Relaxed crystal structures

LiRhSnO4 (Imma), relaxed in r2SCAN:
{"group": "Imma", "cell": {"a": 6.097, "b": 6.241, "c": 8.605}, "sites": [["Li", "4e", 0, 0.25, 0.6213], ["Rh", "4c", 0.25, 0.25, 0.25], ["Sn", "4a", 0, 0, 0], ["O", "8h", 0, 0.0284, 0.2386], ["O", "8i", 0.229, 0.25, 0.01]]}

Li8Sb2O9 (P-1), relaxed in r2SCAN:
{"group": "P-1", "cell": {"a": 5.157, "b": 5.193, "c": 7.974, "alpha": 72.24, "beta": 108.96, "gamma": 104.9}, "sites": [["Sb", "2i", 0.2287, 0.9736, 0.8336], ["Li", "2i", 0.3137, 0.3319, 0.1015], ["Li", "2i", 0.2022, 0.723, 0.2182], ["Li", "2i", 0.2776, 0.0839, 0.4299], ["Li", "2i", 0.1393, 0.6159, 0.6176], ["O", "1a", 0, 0, 0], ["O", "2i", 0.5353, 0.2629, 0.9371], ["O", "2i", -0.0523, 0.6637, 0.7722], ["O", "2i", 0.0269, 0.2336, 0.6363], ["O", "2i", 0.4503, 0.9284, 0.689]]}

Li8Sb2O9 (P-1), no spin, relaxed in r2SCAN:
{"group": "P-1", "cell": {"a": 5.326, "b": 5.672, "c": 7.297, "alpha": 102.09, "beta": 84.18, "gamma": 120.45}, "sites": [["Sb", "2i", 0.3273, 0.0725, 0.1652], ["Li", "2i", 0.0422, 0.3939, 0.1315], ["Li", "2i", -0.0777, 0.1007, 0.3963], ["Li", "2i", 0.3718, 0.7687, 0.3851], ["Li", "2i", 0.7068, 0.5341, 0.3955], ["O", "1a", 0, 0, 0], ["O", "2i", 0.6604, 0.2634, -0.011], ["O", "2i", 0.6327, 0.1587, 0.3422], ["O", "2i", 0.0476, 0.821, 0.3287], ["O", "2i", 0.3027, 0.3938, 0.3144]]}

Li8Sb2O9 (P-1), relaxed in r2SCAN:
{"group": "P-1", "cell": {"a": 5.159, "b": 5.343, "c": 6.786, "alpha": 85.15, "beta": 76.45, "gamma": 80.97}, "sites": [["Sb", "2i", 0.2801, 0.5636, 0.3763], ["Li", "2i", 0.1431, 0.3272, 0.8923], ["Li", "2i", 0.14, 0.1145, 0.2142], ["Li", "2i", 0.3498, 0.765, -0.0206], ["Li", "2i", 0.3086, 0.0101, 0.6653], ["O", "1a", 0, 0, 0], ["O", "2i", 0.4384, 0.8532, 0.2367], ["O", "2i", 0.2294, 0.4481, 0.1274], ["O", "2i", 0.9016, 0.7361, 0.467], ["O", "2i", 0.6411, 0.3483, 0.3573]]}

Li8Sb2O9 (P-1), no spin, relaxed in r2SCAN:
{"group": "P-1", "cell": {"a": 5.212, "b": 5.851, "c": 6.532, "alpha": 77.81, "beta": 103.66, "gamma": 106.95}, "sites": [["Sb", "2i", 0.8979, 0.8954, 0.2866], ["Li", "2i", 0.3961, 0.306, 0.1235], ["Li", "2i", 0.6625, 0.1827, 0.8837], ["Li", "2i", 0.8873, 0.3957, 0.3299], ["Li", "1h", 0.5, 0.5, 0.5], ["Li", "1f", 0.5, 0, 0.5], ["O", "1a", 0, 0, 0], ["O", "2i", 0.1866, 0.1823, 0.4079], ["O", "2i", 0.6141, 0.6127, 0.2013], ["O", "2i", 0.646, 0.1024, 0.2018], ["O", "2i", 0.1714, 0.7112, 0.3723]]}

Li8Sb2O9 (P-1), relaxed in r2SCAN:
{"group": "P-1", "cell": {"a": 5.255, "b": 5.873, "c": 6.486, "alpha": 77.62, "beta": 95.8, "gamma": 71.6}, "sites": [["Sb", "2i", 0.9008, 0.9432, 0.2887], ["Li", "2i", 0.3457, 0.1242, 0.12], ["Li", "2i", 0.6165, 0.365, 0.8762], ["Li", "2i", 0.4889, 0.2823, 0.4891], ["Li", "2i", 0.8837, 0.4508, 0.3264], ["O", "1a", 0, 0, 0], ["O", "2i", 0.1697, 0.0962, 0.3997], ["O", "2i", 0.6365, 0.7958, 0.2057], ["O", "2i", 0.6234, 0.2771, 0.2012], ["O", "2i", 0.1896, 0.6182, 0.3758]]}

Li8Sb2O9 (P-1), relaxed in r2SCAN:
{"group": "P-1", "cell": {"a": 5.193, "b": 7.998, "c": 9.293, "alpha": 89.09, "beta": 90.12, "gamma": 101.19}, "sites": [["Sb", "2i", 0.9868, 0.1849, 0.0378], ["Sb", "2i", 0.8359, 0.2366, 0.3602], ["Li", "2i", 0.4375, -0.0059, 0.1673], ["Li", "2i", 0.3153, 0.0938, 0.4664], ["Li", "2i", 0.0926, 0.0962, 0.7183], ["Li", "2i", 0.7806, 0.305, 0.6559], ["Li", "2i", 0.5683, 0.3572, 0.9753], ["Li", "2i", 0.3661, 0.3528, 0.2518], ["Li", "2i", 0.2572, 0.4277, 0.5147], ["Li", "2i", 0.0212, 0.4796, 0.8557], ["O", "2i", 0.2407, 0.0548, 0.953], ["O", "2i", 0.1124, 0.1365, 0.2376], ["O", "2i", 0.8209, 0.2334, 0.8575], ["O", "2i", 0.2314, 0.4028, 0.0287], ["O", "2i", 0.7138, 0.2773, 0.1492], ["O", "2i", 1.0053, 0.1968, 0.5413], ["O", "2i", 0.0766, 0.4575, 0.3341], ["O", "2i", 0.6143, 1.0104, 0.3515], ["O", "2i", 0.5577, 0.3388, 0.4392]]}

Li8Sb2O9 (C2/m), relaxed in r2SCAN:
{"group": "C2/m", "cell": {"a": 9.689, "b": 4.029, "c": 9.255, "beta": 90.07}, "sites": [["Sb", "4i", 0.0952, 0, 0.206], ["O", "2a", 0, 0, 0], ["O", "4i", 0.5841, 0, 0.1966], ["O", "4i", 0.1871, 0, 0.3956], ["O", "4i", 0.9172, 0, 0.3014], ["O", "4i", 0.2703, 0, 0.1096], ["Li", "2b", 0, 0.5, 0], ["Li", "2c", 0, 0, 0.5], ["Li", "4i", 0.746, 0, 0.4074], ["Li", "4i", 0.3796, 0, 0.279], ["Li", "4i", 0.7977, 0, 0.0907]]}
